Relaxed structures from a DFT study of a free-standing 1.1 nm thick (100) film of CoSi (P213); 20 atomic layers, both faces Co/Si-terminated and cut 0.87 Å above the next Co/Si layer, with 5.2 F atoms/nm² adsorbed in an ordered layer on the top face

They can include metastable forms, forms that only their symmetry keeps from distorting, and reference structures, such as a clean host or a free molecule. Many lattices were held, and may come from another functional.

A film (10 Co, 1 F and 10 Si atoms), relaxed in PBEsol:
21
Lattice="4.3833 0 0 0 4.3833 0 0 0 24.7" pbc="T T F"
Co 0.679 0.634 7.634
Si 1.478 2.814 7.601
Si 2.878 0.687 8.235
Co 3.707 2.845 8.425
Si 0.681 1.517 9.737
Co 1.56 3.747 9.722
Si 3.697 3.718 10.545
Co 2.82 1.567 10.598
Co 0.636 0.653 11.89
Si 1.499 2.888 11.938
Si 2.873 0.691 12.744
Co 3.739 2.84 12.796
Si 0.681 1.505 14.127
Co 1.559 3.741 14.089
Co 2.825 1.551 14.977
Si 3.688 3.67 14.965
Co 0.638 0.619 16.242
Si 1.454 2.835 16.428
Si 2.837 0.586 17.074
Co 3.631 2.736 17.196
F 3.836 2.981 18.941

A film (10 Co, 1 F and 10 Si atoms), relaxed in PBEsol:
21
Lattice="4.3833 0 0 0 4.3833 0 0 0 24.7" pbc="T T F"
Si 1.426 2.771 7.53
Co 0.628 0.591 7.567
Si 2.827 0.647 8.164
Co 3.657 2.805 8.356
Si 0.632 1.481 9.668
Co 1.512 3.71 9.652
Co 2.768 1.538 10.529
Si 3.649 3.685 10.474
Co 0.572 0.631 11.817
Si 1.447 2.861 11.873
Si 2.821 0.673 12.676
Co 3.693 2.807 12.726
Co 1.51 3.746 13.988
Si 0.63 1.512 14.135
Co 2.754 1.503 14.886
Si 3.653 3.675 14.853
Co 0.63 0.595 16.267
Si 2.834 0.527 16.93
Co 3.629 2.743 16.859
Si 1.417 2.804 17.334
F 1.42 2.789 18.973

A film (10 Co, 1 F and 10 Si atoms), relaxed in PBEsol:
21
Lattice="4.3833 0 0 0 4.3833 0 0 0 24.7" pbc="T T F"
Co 0.587 0.599 7.597
Si 1.386 2.778 7.561
Si 2.787 0.654 8.195
Co 3.616 2.812 8.386
Si 0.594 1.488 9.698
Co 1.475 3.716 9.681
Si 3.613 3.693 10.506
Co 2.732 1.543 10.557
Co 0.547 0.635 11.849
Si 1.417 2.869 11.9
Si 2.79 0.685 12.708
Co 3.66 2.821 12.759
Co 1.497 3.737 14.036
Si 0.596 1.498 14.107
Co 2.725 1.504 14.947
Si 3.624 3.671 14.908
Co 0.6 0.616 16.182
Si 1.473 2.879 16.417
Co 3.69 2.758 16.928
Si 2.866 0.54 17.196
F 2.566 0.772 18.788

A film (10 Co, 1 F and 10 Si atoms), relaxed in r2SCAN:
21
Lattice="4.3833 0 0 0 4.3833 0 0 0 24.7" pbc="T T F"
Co 0.587 0.595 7.597
Si 1.39 2.775 7.567
Si 2.785 0.655 8.191
Co 3.618 2.812 8.391
Si 0.593 1.489 9.697
Co 1.473 3.719 9.68
Si 3.613 3.696 10.509
Co 2.731 1.546 10.557
Co 0.547 0.636 11.848
Si 1.418 2.868 11.9
Si 2.79 0.686 12.707
Co 3.66 2.821 12.761
Co 1.501 3.741 14.037
Si 0.596 1.501 14.104
Si 3.625 3.669 14.911
Co 2.723 1.505 14.951
Co 0.596 0.616 16.175
Si 1.473 2.886 16.424
Co 3.69 2.754 16.929
Si 2.861 0.533 17.192
F 2.569 0.766 18.777

A film (10 Co, 1 F and 10 Si atoms, net moment 0.6 μB), relaxed in r2SCAN:
21
Lattice="4.3833 0 0 0 4.3833 0 0 0 24.7" pbc="T T F"
Si 1.393 2.78 7.529
Co 0.561 0.577 7.554
Si 2.755 0.648 8.119
Co 3.622 2.793 8.411
Si 0.592 1.491 9.684
Co 1.488 3.735 9.678
Si 3.616 3.7 10.5
Co 2.714 1.556 10.564
Co 0.557 0.628 11.839
Si 1.424 2.868 11.908
Si 2.803 0.683 12.714
Co 3.669 2.815 12.768
Co 1.512 3.747 14.038
Si 0.606 1.509 14.12
Co 2.731 1.526 14.949
Si 3.634 3.685 14.917
Co 0.594 0.613 16.186
Si 1.473 2.879 16.445
Co 3.686 2.763 16.949
Si 2.849 0.544 17.221
F 2.562 0.728 18.813
